Relaxed crystal structures

TmMn2O5 (Pbam), relaxed in r2SCAN:
{"group": "Pbam", "cell": {"a": 7.137, "b": 8.413, "c": 5.627}, "sites": [["Tm", "4g", 0.1363, 0.3286, 0], ["Mn", "4e", 0, 0, 0.2543], ["Mn", "4h", 0.0883, 0.65, 0.5], ["O", "4f", 0, 0.5, 0.2682], ["O", "4g", 0.1651, 0.057, 0], ["O", "4h", 0.1518, 0.0696, 0.5], ["O", "8i", 0.1074, 0.7937, 0.2412]]}

Mn2VO5 (Pnma), relaxed in HSE06:
{"group": "Pnma", "cell": {"a": 7.109, "b": 6.666, "c": 8.248}, "sites": [["Mn", "4a", 0, 0, 0], ["Mn", "4c", 0.3686, 0.25, 0.2269], ["V", "4c", 0.3789, 0.75, 0.1444], ["O", "4c", 0.1124, 0.25, 0.1609], ["O", "4c", 0.1791, 0.75, 0.0301], ["O", "4c", 0.5554, 0.75, 0.0173], ["O", "8d", 0.374, 0.537, 0.2637]]}
